Relaxed surfaces of PrIrCl (R-3m)

Miller indices refer to the conventional cell with roughly a = 4.3 Å, c = 29.2 Å. A slab's termination, or an adsorbate's site, needn't be the most stable one. Unless it was free, the lattice is the bulk crystal's, which may come from another functional.

A (0001) slab (4 Cl, 4 Ir and 4 Pr atoms), relaxed in r2SCAN+D4:
12
Lattice="4.3132 0 0 -2.1566 3.7353 0 0 0 32.3261" pbc="T T F"
Cl 0 0 7.732
Pr 0 2.49 9.384
Ir 2.157 1.245 11.251
Ir 0 0 11.367
Pr 0 2.49 13.233
Cl 2.157 1.245 14.859
Cl 0 2.49 17.467
Pr 2.157 1.245 19.093
Ir 0 0 20.959
Ir 0 2.49 21.075
Pr 2.157 1.245 22.942
Cl 0 0 24.594

A (01-12) slab (10 Cl, 10 Ir and 10 Pr atoms), relaxed in r2SCAN+D4:
30
Lattice="4.3132 0 0 0 9.9976 0 0 0 37.824" pbc="T T F"
Cl 0 6.814 7.904
Pr 2.157 7.234 9.664
Cl 2.157 4.973 11.322
Ir 0 8.744 11.297
Ir 2.157 8.66 12.283
Pr 0 6.389 13.016
Pr 0 0.032 14.163
Ir 2.157 7.819 14.668
Cl 0 4.067 14.894
Cl 2.157 1.351 15.684
Ir 0 7.634 15.931
Pr 2.157 5.37 16.59
Pr 2.157 9.079 17.642
Ir 0 6.831 18.292
Cl 2.157 3.147 18.596
Cl 0 0.338 19.228
Ir 2.157 6.651 19.532
Pr 0 4.403 20.182
Pr 0 8.112 21.234
Ir 2.157 5.848 21.893
Cl 0 2.134 22.14
Cl 2.157 9.416 22.93
Ir 0 5.663 23.156
Pr 2.157 3.453 23.661
Pr 2.157 7.093 24.808
Ir 0 4.822 25.541
Ir 2.157 4.738 26.527
Cl 0 8.51 26.503
Pr 0 6.248 28.16
Cl 2.157 6.668 29.92

A (10-14) slab (10 Cl, 10 Ir and 10 Pr atoms), relaxed in r2SCAN+D4:
30
Lattice="4.3132 0 0 0 10.8883 0 0 0 31.1425" pbc="T T F"
Cl 0 5.938 7.441
Pr 2.157 7.405 8.537
Ir 0 9.638 8.692
Ir 2.157 10.319 9.406
Pr 0 1.738 9.821
Cl 2.157 3.836 9.941
Cl 2.157 7.077 11.311
Pr 0 9.208 11.54
Ir 2.157 0.527 11.685
Ir 0 1.286 12.728
Pr 2.157 3.477 13.018
Cl 0 5.479 13.452
Cl 0 8.939 14.512
Pr 2.157 0.047 14.771
Ir 0 2.257 15.025
Ir 2.157 2.869 16.117
Pr 0 5.079 16.371
Cl 2.157 7.075 16.63
Cl 2.157 10.535 17.691
Pr 0 1.648 18.124
Ir 2.157 3.839 18.415
Ir 0 4.599 19.457
Pr 2.157 6.806 19.602
Cl 0 8.937 19.831
Cl 0 1.29 21.201
Pr 2.157 3.388 21.321
Ir 0 5.695 21.737
Ir 2.157 6.376 22.45
Pr 0 8.609 22.606
Cl 2.157 10.076 23.702

A (1 0 -1 10) slab (16 Cl, 16 Ir and 16 Pr atoms), relaxed in r2SCAN+D4:
48
Lattice="4.3132 0 0 0 15.7727 0 0 0 33.3812" pbc="T T F"
Cl 0 13.854 7.64
Pr 2.157 11.953 8.479
Ir 2.157 8.786 8.892
Cl 2.157 4.995 9.174
Ir 0 9.704 9.198
Pr 0 6.694 9.79
Cl 2.157 1.257 9.88
Pr 0 15.043 10.45
Ir 0 11.753 10.687
Ir 2.157 12.927 11.23
Pr 2.157 9.754 11.607
Cl 0 4.404 12.175
Cl 0 7.797 12.377
Pr 2.157 2.31 12.727
Ir 2.157 14.896 12.753
Ir 0 0.212 13.395
Pr 0 12.818 13.592
Cl 2.157 10.938 14.343
Cl 2.157 7.229 14.855
Ir 0 2.084 15.06
Pr 0 5.213 15.225
Pr 2.157 15.719 15.73
Ir 2.157 3.104 15.794
Cl 0 13.784 16.362
Cl 0 9.944 17.02
Ir 2.157 4.852 17.587
Pr 2.157 8.01 17.651
Pr 0 2.743 18.156
Ir 0 5.873 18.321
Cl 2.157 0.727 18.526
Cl 2.157 12.791 19.038
Pr 0 10.911 19.789
Ir 0 7.744 19.986
Ir 2.157 8.832 20.628
Pr 2.157 5.646 20.654
Cl 0 0.159 21.004
Cl 0 3.552 21.207
Pr 2.157 13.975 21.774
Ir 2.157 10.802 22.151
Ir 0 11.975 22.694
Pr 0 8.686 22.931
Cl 2.157 6.699 23.501
Pr 0 1.262 23.591
Cl 2.157 2.961 24.207
Ir 0 14.024 24.183
Ir 2.157 14.943 24.49
Pr 2.157 11.776 24.902
Cl 0 9.875 25.742

A (11-26) slab (12 Cl, 12 Ir and 12 Pr atoms), relaxed in r2SCAN+D4:
36
Lattice="7.4706 0 0 2.4902 10.5997 0 0 0 28.2922" pbc="T T F"
Cl 7.8 5.291 8.081
Pr 2.428 7.11 8.672
Ir 4.978 8.784 9.261
Ir 7.479 8.964 9.339
Cl 3.758 4.765 9.728
Pr 2.543 10.539 10.197
Pr 6.243 6.307 10.274
Cl 2.301 1.496 10.922
Ir 8.742 7.908 11.19
Ir 3.71 8.078 11.263
Cl 7.345 3.89 11.598
Pr 6.206 9.827 11.889
Pr 2.463 5.302 12.415
Cl 6.249 0.588 12.684
Ir 4.984 7.065 13.143
Ir 7.461 7.146 13.184
Cl 3.738 2.966 13.733
Pr 2.509 8.812 14.039
Pr 6.207 4.49 14.253
Cl 4.978 10.335 14.559
Ir 3.732 6.237 15.149
Ir 8.725 6.155 15.108
Cl 7.447 2.114 15.608
Pr 6.253 7.999 15.877
Pr 2.51 3.475 16.403
Cl 8.841 9.412 16.694
Ir 5.006 5.224 17.029
Ir 7.444 5.394 17.102
Cl 3.925 1.206 17.37
Pr 2.473 6.994 18.019
Pr 6.172 2.762 18.095
Cl 4.958 8.536 18.565
Ir 1.237 4.337 18.953
Ir 3.738 4.518 19.031
Pr 6.288 6.192 19.62
Cl 8.387 8.01 20.211

A (10-11) slab (8 Cl, 8 Ir and 8 Pr atoms), relaxed in r2SCAN+D4:
24
Lattice="4.3132 0 0 -2.1566 9.7622 0 0 0 31.9456" pbc="T T F"
Cl 0 6.978 7.447
Pr 2.157 8.018 8.937
Ir 2.157 0.167 10.031
Ir 0 0.47 10.973
Cl 2.157 6.429 11.24
Pr 2.157 2.431 12.205
Pr 0 8.354 12.461
Cl 0 4.25 13.104
Ir 0 0.554 13.494
Ir 2.157 0.876 14.729
Cl 0 7.032 15.181
Pr 0 2.871 15.774
Pr 2.157 8.797 16.171
Cl 2.157 4.636 16.764
Ir 2.157 1.03 17.216
Ir 0 1.352 18.452
Cl 2.157 7.418 18.841
Pr 2.157 3.314 19.484
Pr 0 9.236 19.741
Cl 0 5.239 20.706
Ir 0 1.436 20.972
Ir 2.157 1.738 21.915
Pr 0 3.65 23.008
Cl 2.157 4.69 24.499

A (10-15) slab (32 Cl, 32 Ir and 32 Pr atoms), relaxed in r2SCAN+D4:
96
Lattice="4.3132 0 0 -2.1566 34.5335 0 0 0 32.675" pbc="T T F"
Cl 0 5.793 7.275
Ir 0 9.62 8.139
Pr 2.157 7.392 8.162
Cl 2.157 29.198 8.442
Ir 2.157 10.343 8.814
Cl 2.157 14.723 9.024
Pr 0 12.681 9.053
Ir 2.157 33.012 9.306
Pr 0 30.776 9.366
Cl 2.157 18.437 9.581
Ir 0 33.754 9.949
Cl 2.157 3.659 10.042
Pr 0 1.562 10.131
Ir 2.157 22.092 10.621
Pr 0 19.822 10.742
Cl 2.157 7.234 10.945
Pr 0 9.395 11.019
Ir 2.157 11.601 11.004
Ir 0 22.854 11.231
Cl 0 27.295 11.191
Pr 2.157 25.199 11.336
Ir 0 12.471 11.968
Ir 2.157 0.535 12.109
Pr 2.157 14.677 12.085
Cl 0 16.834 12.221
Cl 0 30.707 12.156
Pr 2.157 32.861 12.185
Ir 0 1.402 13.062
Pr 2.157 3.616 13.102
Cl 0 5.67 13.25
Ir 0 24.248 13.345
Pr 2.157 22.046 13.493
Cl 0 19.947 13.553
Cl 0 9.368 13.995
Pr 2.157 11.399 14.066
Ir 0 13.659 14.159
Ir 2.157 25.137 14.279
Pr 0 27.343 14.288
Cl 2.157 29.389 14.489
Pr 2.157 0.402 15.232
Ir 0 2.631 15.232
Ir 2.157 14.362 15.195
Cl 2.157 32.92 15.174
Pr 0 16.539 15.362
Cl 2.157 18.547 15.703
Ir 2.157 3.373 16.236
Pr 0 5.597 16.207
Cl 2.157 7.609 16.2
Ir 2.157 26.383 16.439
Cl 2.157 22.147 16.475
Pr 0 24.16 16.468
Cl 2.157 11.209 16.972
Pr 0 13.217 17.313
Ir 0 27.125 17.443
Pr 2.157 29.354 17.443
Ir 2.157 15.394 17.48
Cl 0 31.369 17.501
Cl 2.157 0.367 18.186
Pr 0 2.413 18.387
Ir 2.157 4.619 18.396
Ir 0 16.098 18.516
Pr 2.157 18.357 18.609
Cl 0 20.388 18.68
Cl 0 9.809 19.122
Pr 2.157 7.71 19.182
Ir 0 5.508 19.33
Cl 0 24.086 19.425
Pr 2.157 26.14 19.573
Ir 0 28.354 19.613
Cl 0 12.922 20.454
Pr 0 31.428 20.49
Cl 2.157 33.583 20.519
Pr 2.157 15.079 20.59
Ir 2.157 29.222 20.566
Ir 0 17.285 20.707
Pr 2.157 4.557 21.339
Ir 0 6.902 21.444
Cl 0 2.462 21.484
Ir 2.157 18.156 21.671
Pr 0 20.361 21.656
Cl 2.157 22.522 21.73
Pr 0 9.935 21.933
Ir 2.157 7.664 22.054
Pr 0 28.195 22.544
Cl 2.157 26.097 22.633
Ir 2.157 30.536 22.726
Cl 2.157 11.319 23.094
Pr 2.157 33.514 23.309
Ir 0 31.277 23.369
Pr 0 17.075 23.622
Cl 2.157 15.033 23.651
Ir 2.157 19.413 23.861
Cl 2.157 0.559 24.233
Ir 0 20.137 24.536
Pr 2.157 22.364 24.513
Cl 0 23.963 25.4

A (2 0 -2 11) slab (22 Cl, 22 Ir and 22 Pr atoms), relaxed in r2SCAN+D4:
66
Lattice="4.3132 0 0 -2.1566 23.7189 0 0 0 31.8006" pbc="T T F"
Cl 0 5.629 6.652
Pr 2.157 6.489 8.236
Cl 2.157 18.812 8.579
Ir 0 8.69 8.686
Cl 2.157 3.594 8.846
Cl 2.157 13.727 8.852
Pr 0 11.706 9.225
Ir 2.157 22.671 9.172
Ir 2.157 9.381 9.312
Pr 0 20.445 9.36
Pr 0 1.94 9.983
Ir 0 23.375 9.968
Cl 2.157 6.182 11.122
Ir 2.157 10.818 11.361
Pr 0 8.599 11.59
Cl 0 16.21 11.641
Pr 2.157 14.11 11.837
Ir 2.157 1.094 12.069
Ir 0 11.868 12.098
Cl 0 20.339 12.132
Pr 2.157 22.536 12.083
Ir 0 1.929 13.044
Pr 2.157 4.076 13.325
Cl 0 6.195 13.719
Ir 0 13.452 14.026
Pr 2.157 11.234 14.396
Cl 2.157 18.562 14.453
Cl 0 9.341 14.637
Pr 0 16.533 14.611
Ir 2.157 14.342 14.905
Cl 2.157 22.415 15.002
Pr 2.157 0.718 15.125
Ir 0 2.933 15.347
Ir 2.157 3.538 16.454
Pr 0 5.753 16.675
Cl 2.157 7.774 16.799
Ir 2.157 15.847 16.895
Pr 0 13.657 17.189
Cl 0 20.848 17.163
Cl 2.157 11.628 17.347
Pr 2.157 18.955 17.404
Ir 0 16.737 17.775
Cl 2.157 0.276 18.082
Pr 0 2.395 18.476
Ir 2.157 4.542 18.757
Ir 0 5.376 19.732
Pr 2.157 7.653 19.718
Cl 0 9.851 19.668
Ir 0 18.321 19.703
Pr 2.157 16.08 19.963
Cl 0 13.979 20.16
Pr 0 21.591 20.211
Ir 2.157 19.371 20.44
Cl 0 0.289 20.678
Pr 2.157 4.53 21.817
Ir 0 6.814 21.833
Pr 0 9.744 22.441
Ir 2.157 20.809 22.488
Ir 2.157 7.519 22.629
Pr 0 18.483 22.576
Cl 2.157 16.462 22.949
Cl 0 2.877 22.955
Ir 0 21.499 23.115
Cl 2.157 11.378 23.221
Pr 2.157 23.7 23.565
Cl 2.157 0.842 25.149

A (31-45) slab (22 Cl, 22 Ir and 22 Pr atoms), relaxed in r2SCAN+D4:
66
Lattice="9.9976 0 0 2.7912 15.2988 0 0 0 27.9151" pbc="T T F"
Cl 9.505 14.164 7.545
Cl 7.542 2.84 8.368
Pr 10.322 11.586 8.377
Ir 1.669 8.687 8.662
Ir 1.307 6.308 9.253
Pr 7.909 0.35 9.636
Pr 2.657 3.634 9.678
Ir 2.358 12.901 9.778
Cl 7.696 6.97 10.034
Cl 4.345 1.345 10.174
Pr 9.001 4.409 10.216
Ir 2.259 10.493 10.15
Pr 3.691 7.696 10.568
Cl 8.612 11.19 10.554
Ir 0.476 1.772 10.699
Cl 4.929 4.996 10.865
Pr 9.959 8.449 11.001
Ir 3.068 14.706 11.243
Ir 1.475 5.727 11.601
Pr 4.596 11.915 11.704
Cl 5.876 9.282 11.884
Cl 9.551 15.247 12.153
Ir 1.28 3.417 12.322
Pr 10.897 12.562 12.275
Pr 2.843 0.712 12.625
Ir 2.346 9.894 12.574
Cl 7.771 4.084 12.843
Cl 6.88 13.297 12.914
Ir 2.248 7.5 13.189
Pr 9.071 1.416 13.369
Pr 3.743 4.75 13.626
Ir 3.343 14.011 13.641
Cl 8.754 8.148 13.766
Cl 4.965 2.117 14.149
Pr 9.976 5.515 14.289
Ir 3.17 11.552 14.274
Pr 4.648 8.849 14.546
Ir 1.474 2.765 14.726
Cl 9.63 12.266 15.001
Cl 5.948 6.181 15.072
Ir 1.375 0.371 15.341
Pr 10.876 9.553 15.29
Ir 2.441 6.849 15.593
Pr 5.613 13.002 15.64
Cl 6.96 10.317 15.762
Cl 7.843 0.983 16.031
Pr 11.914 13.649 16.211
Ir 2.246 4.538 16.314
Ir 3.445 10.857 16.672
Pr 3.761 1.816 16.914
Cl 8.79 5.269 17.051
Ir 3.246 8.493 17.216
Pr 10.028 2.569 17.347
Cl 7.898 14.374 17.361
Pr 4.718 5.856 17.7
Cl 9.374 8.92 17.741
Ir 4.254 15.071 17.765
Cl 6.023 3.295 17.881
Ir 4.155 12.663 18.137
Pr 11.062 6.631 18.237
Pr 5.81 9.915 18.279
Ir 2.414 3.957 18.662
Ir 2.053 1.578 19.253
Cl 6.177 7.425 19.548
Pr 6.188 13.978 19.538
Cl 7.005 11.4 20.37
